Relaxed structures from a DFT study of these cases:
- an O vacancy with added F near the interface of amorphous SiO2 on amorphous InGaZnO4
- an O vacancy near the interface of amorphous SiO2 on amorphous InGaZnO4

They can include metastable forms and reference structures, such as a clean host or a free molecule. Learned potentials proposed many of the starting structures, and made any amorphous part.

A periodic cell (FGa20In20O150Si35Zn20, charge -1), relaxed in r2SCAN:
246
Lattice="11 0 0 0 11 0 0 0 26.3236" pbc="T T T"
Si 9.309 10.094 0.118
O 7.624 10.001 0.212
O 9.774 0.568 0.419
O 6.742 1.922 0.444
O 4.647 3.772 0.592
Zn 0.464 5.814 0.614
O 1.525 7.543 0.554
Zn 8.866 2.169 0.666
Ga 6.29 0.19 0.782
O 2.143 2.573 0.755
In 5.404 5.825 0.943
O 2.26 10.533 0.854
O 9.564 6.033 1.028
O 6.708 7.441 1.138
O 9.978 9.044 1.185
Zn 2.962 3.952 2.018
In 8.669 7.553 2.006
Ga 0.821 8.727 2.006
In 1.924 1.055 2.237
O 9.067 3.238 2.242
O 1.052 4.817 2.253
O 5.986 10.806 2.53
O 4.297 5.445 2.691
Zn 4.484 9.445 2.792
Ga 10.7 3.673 2.92
O 2.529 8.489 2.955
O 0.694 10.383 3.056
O 6.01 2.88 3.187
O 10.777 7.552 3.187
O 0.516 2.113 3.429
O 3.182 2.591 3.448
O 3.438 10.951 3.465
Zn 7.87 2.53 3.565
Zn 3.596 7.024 3.74
O 8.067 8.528 3.733
Ga 5.546 4.543 3.802
Zn 7.353 10.291 3.929
In 5.013 1.25 4.031
O 7.02 5.648 3.971
Zn 0.671 6.023 4.041
O 8.562 0.811 4.194
O 5.089 8.226 4.209
Ga 2.062 9.904 4.291
O 10.321 4.563 4.557
In 10.633 0.633 4.654
O 2.382 6.162 4.946
Zn 6.756 7.397 4.913
In 9.79 8.333 4.963
Ga 2.56 2.281 5.171
O 6.127 10.947 5.335
O 1.77 0.651 5.456
O 4.77 4.639 5.471
In 8.361 4.949 5.485
O 7.327 3.113 5.586
O 0.133 9.762 5.595
O 2.794 9.037 5.749
O 4.258 1.957 5.941
O 8.578 6.948 6.013
Zn 4.952 9.308 5.958
O 0.17 7.044 6.114
O 10.07 1.826 6.312
O 1.863 3.601 6.296
Zn 10.864 3.629 6.326
Ga 3.151 5.029 6.309
In 7.896 1.102 6.383
O 8.573 9.902 6.39
Ga 1.887 7.587 6.491
Ga 5.646 3.544 6.74
O 6.199 7.962 6.868
O 9.499 4.742 7.34
In 2.091 10.538 7.279
O 2.971 6.439 7.443
Ga 10.024 6.619 7.548
Zn 10.285 9.724 7.478
O 6.141 1.943 7.644
O 6.664 4.93 7.647
O 4.297 10.194 7.609
Ga 4.573 1.012 7.676
Ga 7.648 8.839 7.665
O 4.011 3.978 7.921
O 1.548 8.66 8.171
O 2.822 1.294 8.286
Zn 10.399 1.671 8.334
F 7.415 10.896 8.297
O 0.342 0.018 8.399
Zn 5.804 6.71 8.423
O 9.325 8.194 8.356
O 8.54 2.189 8.485
Ga 2.439 3.073 8.48
Ga 7.987 3.981 8.599
O 0.601 3.24 8.776
O 0.362 6.154 8.818
In 2.287 6.979 9.392
O 6.895 8.772 9.449
Ga 6.911 1.38 9.467
O 4.36 7.625 9.487
Ga 10.779 4.651 9.674
In 4.862 9.584 9.707
O 5.117 0.673 9.76
Zn 4.899 4.13 9.84
O 6.672 3.261 9.931
O 8.94 4.887 9.937
Zn 0.964 9.651 9.96
O 3.203 3.05 10.271
O 6.231 6.012 10.434
O 3.438 5.581 10.586
In 8.444 9.36 10.719
O 2.874 10.095 10.702
O 10.303 10.291 10.74
In 3.19 1.105 10.913
O 7.757 0.665 11.012
O 1.391 8.007 11.095
Ga 7.91 5.836 11.199
O 0.558 4.957 11.327
Ga 4.741 6.716 11.319
O 9.806 2.553 11.354
Zn 2.393 4.253 11.541
O 8.992 7.269 11.604
Ga 10.544 0.878 11.692
In 7.771 2.755 11.781
O 1.272 1.529 11.885
O 4.745 8.466 12.039
In 0.169 6.876 12.345
O 5.732 2.527 12.354
Zn 10.639 3.804 12.613
O 7.598 4.699 12.612
O 7.514 9.357 12.614
In 2.692 8.946 12.697
O 3.622 1.1 13.014
Zn 7.883 0.231 13.133
O 4.546 5.694 13.083
O 9.912 0.04 13.28
O 2.177 6.861 13.4
Si 5.128 1.517 13.512
O 2.424 4.147 13.469
Zn 8.503 7.914 13.51
Ga 5.763 9.191 13.487
O 5.948 0.105 13.578
O 10.248 5.477 13.633
O 10.393 8.392 13.634
O 1.352 10.182 13.745
In 1.868 1.911 13.926
O 8.206 2.064 13.892
In 5.939 4.198 13.901
Si 3.09 5.602 13.897
O 10.847 2.627 14.121
Si 10.797 9.901 14.071
O 6.686 7.819 14.437
O 4.073 9.226 14.484
O 5.116 2.485 14.784
Si 9.417 2.493 14.896
Si 9.737 5.404 15.164
O 8.656 6.615 15.403
O 9.038 3.98 15.454
O 6.318 5.331 15.511
O 3.389 5.637 15.491
Si 7.01 6.739 15.623
O 10.302 10.032 15.623
O 2.122 1.983 15.905
O 0.003 5.597 16.139
Si 4.052 9.693 16.052
O 9.636 1.527 16.169
O 5.351 10.63 16.253
O 2.727 10.49 16.504
O 7.864 10.7 16.565
Si 9.456 10.985 16.614
Si 3.577 5.113 17.013
Si 2.469 0.996 17.099
O 4.4 3.746 17.063
O 6.668 7.376 17.07
O 4.244 8.455 17.062
Si 6.478 0.186 17.249
O 6.314 1.792 17.403
O 2.083 4.926 17.642
Si 0.557 5.461 17.636
Si 4.955 2.523 17.931
Si 5.26 7.494 17.866
O 3.782 1.413 17.976
O 4.431 6.117 17.967
O 9.969 10.739 18.123
O 1.272 0.976 18.187
O 0.521 6.959 18.27
O 10.589 4.5 18.518
O 6.363 10.557 18.742
Si 10.934 0.69 19.009
O 10.074 2.03 19.306
O 5.702 8.078 19.324
O 5.317 3.07 19.425
O 2.55 8.083 19.592
Si 1.104 7.355 19.709
Si 10.336 3.537 19.791
Si 5.805 9.605 19.906
O 4.276 9.944 20.341
O 0.305 10.992 20.412
O 3.101 4.003 20.474
O 0.112 8.368 20.49
O 1.298 6.007 20.567
O 0.641 3.493 20.737
Si 4.685 3.829 20.685
O 9.098 4.068 20.716
O 5.261 5.335 20.877
Si 3.284 8.787 20.862
Si 1.753 4.573 21.127
Si 0.572 9.695 21.317
O 6.669 9.777 21.254
O 4.023 7.625 21.728
O 2.131 9.515 21.729
O 4.951 2.993 22.044
Si 5.009 6.393 22.074
Si 8.805 3.949 22.305
O 6.472 6.96 22.407
O 7.526 3.008 22.569
O 1.91 4.768 22.718
O 10.782 9.834 22.697
O 8.886 8.036 22.849
Si 6.718 10.348 22.788
O 6.035 0.813 22.906
Si 6.088 2.413 23.03
O 10.14 3.425 23.046
O 8.518 5.406 23.01
O 8.3 10.603 23.088
Si 7.837 6.878 23.227
O 4.374 5.577 23.35
Si 9.403 9.478 23.415
O 6.091 9.319 23.838
Si 2.912 5.118 23.927
O 5.761 2.876 24.55
Si 10.57 3.466 24.615
O 2.377 6.419 24.749
O 0.751 2.387 24.84
O 2.96 3.765 24.826
O 7.566 6.921 24.832
O 9.668 9.433 24.999
O 3.027 1 25.124
O 2.84 9.146 25.103
O 10.911 4.966 25.183
O 9.151 3.197 25.389
Si 2.256 2.424 25.463
In 8.703 5.298 25.675
In 6.202 8.484 25.684
Si 2.74 7.645 25.759
Si 3.218 10.548 25.892
Si 5.95 3.225 26.122
O 6.875 4.568 26.32
O 4.288 7.343 26.265
O 4.831 10.355 26.294

A periodic cell (FGa20In20O150Si35Zn20, net moment 1 μB), relaxed in r2SCAN:
246
Lattice="11 0 0 0 11 0 0 0 26.3236" pbc="T T T"
O 6.875 4.561 0.003
Si 9.316 10.103 0.112
O 4.752 10.316 0.085
O 7.623 9.989 0.188
O 9.762 0.576 0.44
O 6.715 1.909 0.421
O 1.549 7.503 0.527
Zn 8.835 2.17 0.626
O 4.637 3.776 0.577
Zn 0.452 5.809 0.578
O 2.154 2.535 0.724
Ga 6.284 0.173 0.76
O 2.099 10.457 0.82
In 5.408 5.819 0.937
O 9.548 6.055 0.992
O 6.647 7.491 1.161
O 9.998 9.063 1.186
In 8.634 7.593 1.914
Ga 0.917 8.747 1.917
Zn 3.002 3.91 1.974
In 1.906 1.039 2.197
O 9.042 3.27 2.189
O 1.069 4.766 2.187
O 6.073 10.801 2.526
O 4.313 5.442 2.691
Zn 4.626 9.406 2.719
O 2.714 8.489 2.843
Ga 10.693 3.646 2.855
O 10.951 7.508 3.103
O 0.733 10.28 3.147
O 6.008 2.88 3.163
O 0.457 2.052 3.324
O 3.523 10.963 3.331
O 3.14 2.567 3.426
Zn 7.867 2.523 3.5
O 8.15 8.545 3.701
Ga 5.563 4.542 3.797
Zn 3.681 7.032 3.76
O 7.021 5.664 3.938
Zn 0.816 5.935 3.893
Zn 7.432 10.306 3.908
In 5.046 1.245 4.018
O 8.578 0.852 4.201
Ga 2.253 9.886 4.158
O 5.143 8.268 4.29
O 10.373 4.562 4.49
In 10.638 0.639 4.645
In 9.918 8.161 4.814
O 2.426 6.171 4.936
Zn 6.826 7.416 4.929
Ga 2.543 2.239 5.154
O 6.209 10.964 5.324
O 1.735 0.583 5.393
In 8.419 4.938 5.381
O 4.773 4.619 5.462
O 7.32 3.161 5.565
O 2.646 9.046 5.71
O 10.688 9.812 5.755
O 4.219 1.874 5.889
O 8.601 6.939 5.914
Zn 5.082 9.359 5.997
O 0.184 7.007 6.104
O 1.869 3.597 6.245
O 10.12 1.872 6.29
Zn 10.895 3.659 6.301
Ga 3.158 5.012 6.313
In 7.916 1.209 6.375
Ga 1.893 7.544 6.47
O 8.632 10.103 6.643
Ga 5.667 3.614 6.761
O 6.28 8.006 6.945
O 9.479 4.725 7.289
In 2.083 10.537 7.266
O 3.007 6.452 7.434
Ga 10.021 6.565 7.519
Ga 4.548 1.019 7.64
O 6.088 2.004 7.617
O 4.258 10.189 7.569
O 6.657 4.958 7.691
Zn 10.394 9.556 7.726
Ga 7.656 8.873 7.831
O 3.99 3.989 7.91
O 1.48 8.652 8.135
F 7.042 10.837 8.143
O 2.799 1.31 8.23
Zn 10.409 1.652 8.297
O 8.507 2.136 8.409
Zn 5.795 6.696 8.437
O 9.296 8.085 8.351
O 0.379 0.018 8.46
Ga 2.436 3.073 8.502
Ga 7.99 3.967 8.599
O 0.594 3.233 8.773
O 0.391 6.124 8.775
Ga 6.854 1.379 9.408
In 2.291 6.998 9.383
O 4.375 7.654 9.484
O 6.94 8.835 9.6
O 5.051 0.703 9.727
Ga 10.796 4.654 9.675
In 4.875 9.611 9.727
O 6.687 3.244 9.925
Zn 4.914 4.139 9.855
O 8.955 4.889 9.909
Zn 1.004 9.708 10.052
O 3.207 3.065 10.276
O 6.23 5.998 10.446
O 3.44 5.607 10.586
O 2.891 10.111 10.736
O 10.321 10.316 10.811
O 7.697 0.628 10.898
In 8.4 9.519 10.915
In 3.2 1.128 10.961
O 1.399 8.011 11.088
Ga 7.92 5.809 11.207
O 0.541 4.962 11.337
Ga 4.755 6.727 11.334
O 9.774 2.521 11.385
Zn 2.385 4.282 11.54
O 8.955 7.265 11.661
Ga 10.577 0.894 11.773
In 7.739 2.63 11.799
O 1.288 1.575 11.92
O 4.783 8.486 12.049
In 0.165 6.894 12.349
O 5.71 2.494 12.35
Zn 10.556 3.831 12.608
O 7.626 4.619 12.585
In 2.717 8.938 12.727
O 7.587 9.426 12.834
O 3.61 1.092 13.056
O 4.571 5.7 13.083
O 9.937 0.052 13.359
O 2.199 6.863 13.392
Si 5.115 1.516 13.539
O 2.451 4.161 13.47
Ga 5.769 9.179 13.54
O 5.94 0.112 13.638
Zn 7.919 0.199 13.607
O 10.239 5.497 13.645
Zn 8.517 7.849 13.57
O 10.409 8.388 13.663
O 1.373 10.162 13.751
In 5.968 4.199 13.895
Si 3.118 5.614 13.904
In 1.892 2.003 13.958
O 8.215 2.081 13.985
O 10.853 2.668 14.123
Si 10.831 9.886 14.114
O 6.633 7.733 14.42
O 4.082 9.21 14.512
O 5.116 2.51 14.787
Si 9.459 2.527 14.954
Si 9.757 5.435 15.186
O 8.651 6.631 15.409
O 9.081 4.008 15.515
O 6.359 5.273 15.543
O 3.417 5.649 15.495
Si 6.995 6.707 15.636
O 10.338 10.02 15.67
O 2.116 2.008 15.938
O 0.031 5.664 16.135
Si 4.054 9.69 16.079
O 9.711 1.535 16.199
O 5.372 10.604 16.273
O 2.735 10.508 16.505
O 7.887 10.748 16.502
Si 9.491 10.995 16.64
Si 3.586 5.116 17.021
Si 2.469 1.005 17.119
O 4.394 3.741 17.066
O 6.654 7.376 17.065
O 4.23 8.458 17.097
Si 6.501 0.186 17.251
O 6.315 1.787 17.404
O 2.087 4.944 17.638
Si 0.57 5.5 17.637
Si 4.959 2.525 17.937
Si 5.258 7.494 17.885
O 3.785 1.414 17.994
O 4.441 6.111 17.981
O 1.264 0.961 18.198
O 9.945 10.749 18.163
O 0.543 6.991 18.279
O 10.584 4.536 18.495
O 6.431 10.539 18.737
Si 10.924 0.71 19.03
O 10.066 2.06 19.29
O 5.723 8.076 19.335
O 5.339 3.084 19.421
O 2.575 8.101 19.604
Si 1.125 7.381 19.72
Si 10.335 3.569 19.767
Si 5.841 9.605 19.907
O 4.312 9.959 20.335
O 0.293 0.033 20.442
O 3.114 4.03 20.437
O 0.136 8.401 20.495
O 1.307 6.03 20.578
O 0.649 3.51 20.698
Si 4.694 3.851 20.669
O 9.106 4.111 20.702
O 5.273 5.357 20.872
Si 3.307 8.816 20.868
Si 1.762 4.581 21.1
Si 0.59 9.726 21.325
O 6.696 9.777 21.262
O 4.035 7.65 21.745
O 2.155 9.561 21.724
O 4.943 3.013 22.031
Si 5.012 6.406 22.074
Si 8.81 3.967 22.286
O 6.473 6.971 22.43
O 7.524 3.036 22.541
O 1.917 4.729 22.696
O 10.798 9.841 22.708
Si 6.724 10.367 22.789
O 6.049 0.836 22.882
O 8.892 8.044 22.863
Si 6.09 2.435 23.005
O 10.144 3.423 23.016
O 8.528 5.412 23.032
O 8.304 10.608 23.113
Si 7.843 6.887 23.236
O 4.375 5.568 23.338
Si 9.417 9.487 23.419
Si 2.921 5.071 23.9
O 6.058 9.37 23.85
O 5.765 2.894 24.53
Si 10.564 3.441 24.586
O 2.364 6.357 24.735
O 0.738 2.357 24.82
O 2.97 3.706 24.789
O 7.566 6.929 24.845
O 9.695 9.442 25.003
O 2.997 0.936 25.136
O 2.838 9.1 25.09
O 10.901 4.935 25.175
O 9.133 3.174 25.344
Si 2.246 2.382 25.432
In 8.702 5.273 25.642
Si 2.753 7.588 25.72
In 6.181 8.471 25.653
Si 3.155 10.49 25.911
Si 5.94 3.225 26.103
O 4.306 7.294 26.201

A periodic cell (FGa20In20O150Si35Zn20, net moment 1 μB), relaxed in r2SCAN:
246
Lattice="11 0 0 0 11 0 0 0 26.3236" pbc="T T T"
Si 9.362 10.105 0.09
O 4.785 10.263 0.096
O 7.673 9.962 0.224
O 9.808 0.573 0.433
O 6.743 1.867 0.404
O 1.596 7.449 0.54
Zn 8.846 2.149 0.64
O 4.675 3.736 0.589
Zn 0.512 5.739 0.562
O 2.164 2.498 0.739
Ga 6.31 0.139 0.773
O 2.14 10.417 0.828
In 5.458 5.77 0.946
O 9.611 5.978 0.948
O 10.103 9.05 1.108
O 6.732 7.415 1.163
In 8.775 7.573 1.819
Ga 0.945 8.745 1.895
Zn 2.98 3.883 1.987
In 1.881 1.01 2.219
O 9.037 3.208 2.219
O 1.05 4.728 2.228
O 6.024 10.763 2.523
O 4.291 5.401 2.671
Zn 4.514 9.412 2.677
Ga 10.663 3.619 2.909
O 2.634 8.468 2.884
O 10.904 7.495 3.089
O 0.723 10.31 3.094
O 5.997 2.789 3.173
O 0.481 2.058 3.423
O 3.454 10.931 3.372
O 3.164 2.563 3.463
O 8.214 8.591 3.531
Zn 7.867 2.514 3.565
Zn 3.601 6.978 3.723
Ga 5.498 4.44 3.772
O 7.02 5.501 3.841
Zn 0.736 5.92 3.918
Zn 7.392 10.286 3.902
In 5.013 1.175 4.026
O 8.567 0.805 4.22
O 5.104 8.204 4.163
Ga 2.152 9.866 4.242
Zn 6.795 7.371 4.337
O 10.273 4.558 4.526
In 10.639 0.57 4.671
In 9.915 8.233 4.806
O 2.377 6.125 4.942
Ga 2.565 2.228 5.182
O 6.112 10.854 5.31
O 1.792 0.576 5.43
O 4.768 4.575 5.454
In 8.27 4.985 5.498
O 7.311 3.082 5.59
O 0.058 9.705 5.644
O 8.321 7.112 5.728
O 2.781 8.964 5.717
O 4.275 1.907 5.946
Zn 4.984 9.233 5.985
O 0.123 6.956 6.126
O 10.072 1.789 6.321
O 1.844 3.549 6.313
Zn 10.813 3.606 6.261
Ga 3.163 4.972 6.305
In 7.882 1.06 6.379
O 8.495 9.945 6.431
Ga 1.875 7.511 6.47
Ga 5.646 3.453 6.721
O 6.052 7.934 7.065
Ga 7.786 8.377 7.124
O 9.461 4.786 7.265
In 2.046 10.45 7.261
O 2.967 6.374 7.447
Zn 10.188 9.659 7.486
O 6.176 1.794 7.64
O 6.659 4.882 7.602
O 4.241 10.146 7.619
Ga 4.537 0.961 7.694
Ga 10.221 6.487 7.692
O 4.014 3.883 7.896
O 2.77 1.241 8.248
O 9.263 7.991 8.218
O 1.504 8.554 8.15
Zn 10.377 1.591 8.321
Ga 2.378 3.017 8.427
O 0.301 10.917 8.382
O 8.527 2.18 8.506
Zn 5.72 6.655 8.474
Ga 7.969 3.981 8.603
F 7.59 10.711 8.737
O 0.545 3.144 8.797
O 0.456 5.95 8.922
In 2.296 6.926 9.419
Ga 6.907 1.37 9.498
O 4.297 7.635 9.546
O 6.809 8.82 9.728
In 4.731 9.606 9.738
O 5.085 0.685 9.771
Zn 4.826 4.036 9.826
Ga 10.768 4.465 9.844
O 6.633 3.288 9.912
O 8.944 4.926 9.906
Zn 0.931 9.653 9.979
O 3.112 3.037 10.231
O 6.335 6.271 10.418
O 3.56 5.516 10.588
O 2.812 10.133 10.727
In 8.41 9.653 10.812
O 10.316 10.43 10.76
In 3.143 1.132 10.953
O 7.751 0.802 11.127
O 1.39 8.015 11.083
Ga 7.978 5.945 11.187
O 9.838 2.707 11.359
O 0.594 4.975 11.412
Ga 4.773 6.748 11.355
Zn 2.431 4.26 11.568
O 9.046 7.366 11.616
Ga 10.55 1.006 11.739
In 7.771 2.859 11.797
O 1.268 1.639 11.945
O 4.738 8.526 12.057
O 5.724 2.609 12.364
In 0.154 6.936 12.361
O 7.573 4.801 12.575
Zn 10.678 3.882 12.737
In 2.69 8.971 12.741
O 7.543 9.471 12.707
O 3.62 1.162 13.024
O 4.559 5.767 13.102
O 9.915 0.133 13.302
Zn 7.878 0.339 13.297
O 2.178 6.904 13.412
Si 5.122 1.593 13.521
O 2.452 4.193 13.493
Zn 8.52 7.98 13.523
Ga 5.763 9.252 13.514
O 5.932 0.179 13.615
O 10.411 8.475 13.648
O 10.22 5.564 13.672
O 1.363 10.263 13.735
O 8.214 2.188 13.929
In 5.948 4.267 13.922
Si 3.102 5.654 13.919
In 1.886 1.965 13.982
Si 10.81 9.985 14.081
O 10.853 2.678 14.198
O 6.683 7.841 14.408
O 4.074 9.262 14.506
O 5.107 2.558 14.791
Si 9.415 2.58 14.967
Si 9.74 5.498 15.216
O 9.053 4.07 15.518
O 6.357 5.377 15.533
O 3.413 5.682 15.506
O 8.665 6.71 15.454
Si 7.011 6.805 15.632
O 10.334 10.122 15.634
O 2.146 2.063 15.949
Si 4.044 9.726 16.079
O 9.6 1.589 16.223
O 0.032 5.678 16.154
O 5.371 10.621 16.283
O 2.731 10.557 16.499
Si 9.465 0.034 16.644
O 7.88 10.712 16.576
Si 3.595 5.135 17.025
Si 2.486 1.052 17.127
O 4.428 3.775 17.067
O 6.63 7.466 17.053
O 4.186 8.486 17.095
Si 6.495 0.195 17.272
O 6.333 1.803 17.392
O 2.099 4.937 17.642
Si 0.582 5.494 17.649
Si 4.987 2.551 17.932
Si 5.234 7.536 17.877
O 3.807 1.447 17.998
O 4.441 6.141 17.98
O 9.989 10.767 18.143
O 1.282 1.028 18.202
O 0.565 6.979 18.304
O 10.6 4.523 18.505
O 6.382 10.584 18.773
Si 10.951 0.721 19.028
O 10.069 2.05 19.318
O 5.696 8.101 19.333
O 5.374 3.102 19.416
O 2.594 8.079 19.642
Si 1.141 7.365 19.747
Si 10.352 3.561 19.78
Si 5.819 9.619 19.926
O 0.349 0.019 20.419
O 3.135 4.027 20.425
O 4.298 9.963 20.384
O 0.147 8.389 20.507
O 1.315 6.016 20.611
O 0.671 3.495 20.703
Si 4.715 3.852 20.665
O 9.127 4.11 20.716
O 5.287 5.358 20.878
Si 3.317 8.797 20.91
Si 1.787 4.563 21.108
Si 0.608 9.72 21.324
O 6.69 9.749 21.275
O 4.059 7.638 21.785
O 2.158 9.529 21.764
O 4.96 3.003 22.021
Si 5.037 6.388 22.096
Si 8.833 3.942 22.297
O 6.502 6.944 22.448
O 7.538 3.021 22.548
O 1.96 4.686 22.704
O 10.795 9.867 22.689
O 8.913 8.036 22.843
Si 6.726 10.35 22.796
O 6.044 0.817 22.873
Si 6.099 2.415 22.998
O 10.164 3.376 23.016
O 8.566 5.389 23.056
O 8.306 10.608 23.091
Si 7.88 6.873 23.24
O 4.411 5.532 23.353
Si 9.42 9.49 23.392
Si 2.958 5.028 23.912
O 6.092 9.355 23.881
O 5.77 2.861 24.524
Si 10.604 3.384 24.582
O 2.41 6.315 24.748
O 0.777 2.295 24.811
O 2.998 3.666 24.807
O 7.622 6.92 24.851
O 9.697 9.448 24.973
O 2.873 9.056 25.098
O 3.04 0.899 25.154
O 10.963 4.874 25.158
O 9.174 3.128 25.346
Si 2.276 2.338 25.443
In 8.738 5.224 25.603
Si 2.797 7.545 25.733
In 6.229 8.435 25.678
Si 3.19 10.447 25.917
Si 5.965 3.186 26.095
O 4.351 7.262 26.227
O 6.91 4.518 26.298

A periodic cell (FGa20In20O150Si35Zn20, charge +1), relaxed in r2SCAN:
246
Lattice="11 0 0 0 11 0 0 0 26.3236" pbc="T T T"
O 6.868 4.531 0.01
Si 9.286 10.116 0.122
O 7.592 9.983 0.211
O 6.682 1.893 0.423
O 4.628 10.301 0.383
O 9.718 0.576 0.526
O 4.615 3.767 0.581
Zn 0.46 5.799 0.603
O 1.54 7.488 0.551
Zn 8.797 2.185 0.689
O 2.068 2.582 0.742
Ga 6.285 0.167 0.828
O 1.912 10.448 0.81
In 5.431 5.796 0.943
O 9.566 6.012 1.079
O 6.743 7.418 1.182
O 9.979 9.046 1.162
Ga 0.825 8.829 1.89
Zn 2.967 3.958 1.957
In 8.706 7.572 2.052
In 1.761 1.086 2.177
O 9.052 3.21 2.291
O 1.04 4.828 2.28
Zn 4.507 9.514 2.493
O 6.123 10.894 2.62
O 4.314 5.458 2.688
O 2.472 8.54 2.866
Ga 10.649 3.737 2.967
O 3.417 0.005 3.192
O 6.048 2.971 3.192
O 10.762 7.604 3.187
O 0.634 10.414 3.152
O 3.162 2.614 3.374
O 0.512 2.191 3.518
Zn 3.511 7.053 3.587
Zn 7.873 2.582 3.658
In 4.954 1.317 3.826
Ga 5.565 4.608 3.829
O 8.077 8.585 3.823
O 7.085 5.688 4.013
Zn 0.689 6.056 3.966
O 4.987 8.299 3.964
Ga 2.178 9.965 4.162
Zn 7.281 10.345 4.209
O 8.505 0.878 4.406
O 10.247 4.678 4.583
In 10.64 0.667 4.688
Zn 6.597 7.451 4.655
O 2.383 6.227 4.913
In 9.864 8.347 4.964
Ga 2.534 2.328 5.086
O 1.884 0.627 5.394
O 5.7 10.925 5.369
O 4.842 4.766 5.505
O 7.333 3.187 5.674
In 8.278 5.106 5.673
O 2.727 9.069 5.685
O 4.348 2.148 5.774
O 10.937 9.883 5.792
Zn 4.793 9.139 5.856
O 0.178 7.08 6.147
O 1.907 3.641 6.234
Ga 3.177 5.069 6.248
Zn 10.908 3.776 6.284
O 8.606 7.153 6.29
O 10.217 1.923 6.356
In 8.064 1.301 6.542
Ga 1.897 7.602 6.481
O 8.29 10.1 6.53
O 6.072 7.818 6.591
Ga 5.639 3.526 6.747
Ga 4.759 0.781 7.03
In 2.076 10.55 7.277
O 9.554 4.823 7.395
O 2.936 6.421 7.432
Ga 7.63 8.575 7.394
Ga 10.102 6.72 7.644
Zn 10.085 9.95 7.572
O 4.342 10.066 7.594
O 6.199 1.733 7.683
O 6.732 4.932 7.655
O 4.107 3.983 7.915
O 3.08 1.245 8.058
O 1.614 8.672 8.181
Zn 10.53 1.782 8.353
Ga 2.601 2.963 8.438
Zn 5.826 6.717 8.414
O 0.382 0.079 8.47
O 8.63 2.22 8.489
O 9.389 8.322 8.452
Ga 8.011 3.978 8.651
O 0.759 3.269 8.78
O 0.352 6.191 8.929
F 7.871 10.776 8.972
O 6.835 8.471 9.133
In 2.304 6.954 9.393
O 4.351 7.558 9.505
Ga 6.899 1.323 9.585
In 4.887 9.513 9.629
Ga 10.834 4.613 9.696
Zn 4.952 4.122 9.821
O 6.702 3.213 9.942
O 8.977 4.799 10.023
Zn 0.994 9.627 9.95
O 5.322 0.449 10.161
O 3.296 2.939 10.252
In 8.516 9.112 10.38
O 6.23 5.939 10.457
O 3.456 5.511 10.553
O 2.878 10.043 10.688
O 10.306 10.218 10.715
In 3.343 1.016 10.936
O 1.402 7.989 11.099
O 7.965 0.965 11.177
Ga 7.911 5.825 11.205
O 0.634 4.903 11.334
Ga 4.738 6.661 11.324
O 9.981 2.584 11.433
Zn 2.495 4.147 11.522
O 9.035 7.236 11.527
Ga 10.552 0.813 11.632
O 1.327 1.368 11.869
In 7.895 2.914 11.876
O 4.761 8.415 12.03
In 0.216 6.825 12.348
O 7.517 9.386 12.295
O 5.785 2.552 12.418
Zn 10.979 3.748 12.734
O 7.587 4.79 12.687
In 2.722 8.921 12.683
Zn 7.954 0.2 13.019
O 3.713 1.014 13.045
O 4.51 5.676 13.065
Zn 8.52 8.016 13.34
O 9.934 10.997 13.254
O 2.336 4.197 13.426
O 2.175 6.907 13.422
Ga 5.779 9.203 13.418
Si 5.209 1.473 13.533
O 6.066 0.077 13.594
O 10.311 5.416 13.619
O 10.408 8.368 13.594
O 1.351 10.186 13.804
In 1.81 1.431 13.945
O 8.261 2.029 13.896
In 5.896 4.236 13.93
Si 3.048 5.603 13.889
Si 10.776 9.861 14.088
O 10.912 2.513 14.162
O 6.83 7.925 14.352
O 4.108 9.249 14.454
O 5.217 2.454 14.804
Si 9.456 2.449 14.92
Si 9.777 5.386 15.154
O 9.085 3.95 15.429
O 8.706 6.6 15.371
O 6.305 5.45 15.452
O 3.393 5.615 15.467
Si 7.082 6.816 15.568
O 10.253 9.988 15.616
O 2.229 1.939 15.832
Si 4.077 9.683 16.043
O 0.041 5.567 16.128
O 9.653 1.481 16.189
O 5.362 10.63 16.27
O 2.742 10.474 16.487
O 7.862 10.678 16.635
Si 9.449 10.944 16.653
O 4.418 3.732 17.018
Si 3.605 5.112 16.998
O 6.702 7.469 16.995
O 4.245 8.428 17.028
Si 2.503 0.983 17.088
Si 6.471 0.18 17.299
O 6.32 1.79 17.419
O 2.12 4.951 17.648
Si 0.575 5.437 17.639
Si 5.301 7.499 17.829
Si 4.963 2.534 17.934
O 4.513 6.098 17.919
O 3.791 1.417 17.978
O 1.261 1.009 18.111
O 10.019 10.685 18.133
O 0.476 6.924 18.282
O 10.629 4.433 18.492
O 6.324 10.576 18.797
Si 10.971 0.67 18.998
O 10.083 1.985 19.308
O 5.724 8.072 19.293
O 5.302 3.108 19.414
O 2.504 8.001 19.621
Si 1.031 7.327 19.733
Si 10.365 3.493 19.784
Si 5.761 9.582 19.928
O 4.214 9.881 20.319
O 0.423 10.986 20.378
O 3.12 4.14 20.458
O 0.057 8.381 20.481
O 1.162 5.988 20.619
O 0.68 3.439 20.722
Si 4.69 3.872 20.681
O 9.125 4.036 20.698
O 5.353 5.337 20.91
Si 3.245 8.721 20.877
Si 1.731 4.576 21.132
Si 0.564 9.688 21.312
O 6.571 9.728 21.317
O 4.02 7.581 21.739
O 2.1 9.429 21.771
O 4.907 2.996 22.023
Si 5.028 6.376 22.105
Si 8.794 3.932 22.277
O 7.495 3.015 22.539
O 6.451 7.001 22.51
O 1.898 4.73 22.728
O 10.726 9.902 22.656
Si 6.639 10.35 22.83
O 5.982 0.826 22.894
O 8.89 8.045 22.88
Si 6.055 2.424 23.001
O 10.111 3.395 23.047
O 8.522 5.401 22.964
O 8.225 10.592 23.111
Si 7.866 6.861 23.234
O 4.38 5.525 23.354
Si 9.376 9.512 23.407
Si 2.922 5.05 23.92
O 5.985 9.41 23.962
O 5.737 2.891 24.527
Si 10.544 3.421 24.61
O 0.721 2.329 24.822
O 2.958 3.68 24.802
O 2.402 6.337 24.778
O 7.624 6.889 24.854
O 9.669 9.51 24.993
O 2.998 0.927 25.236
O 10.896 4.916 25.203
O 2.856 9.092 25.154
O 9.127 3.163 25.399
Si 2.218 2.376 25.453
In 8.715 5.261 25.721
In 6.267 8.399 25.683
Si 2.764 7.571 25.767
Si 3.083 10.474 26.004
Si 5.913 3.208 26.099
O 4.324 7.303 26.272
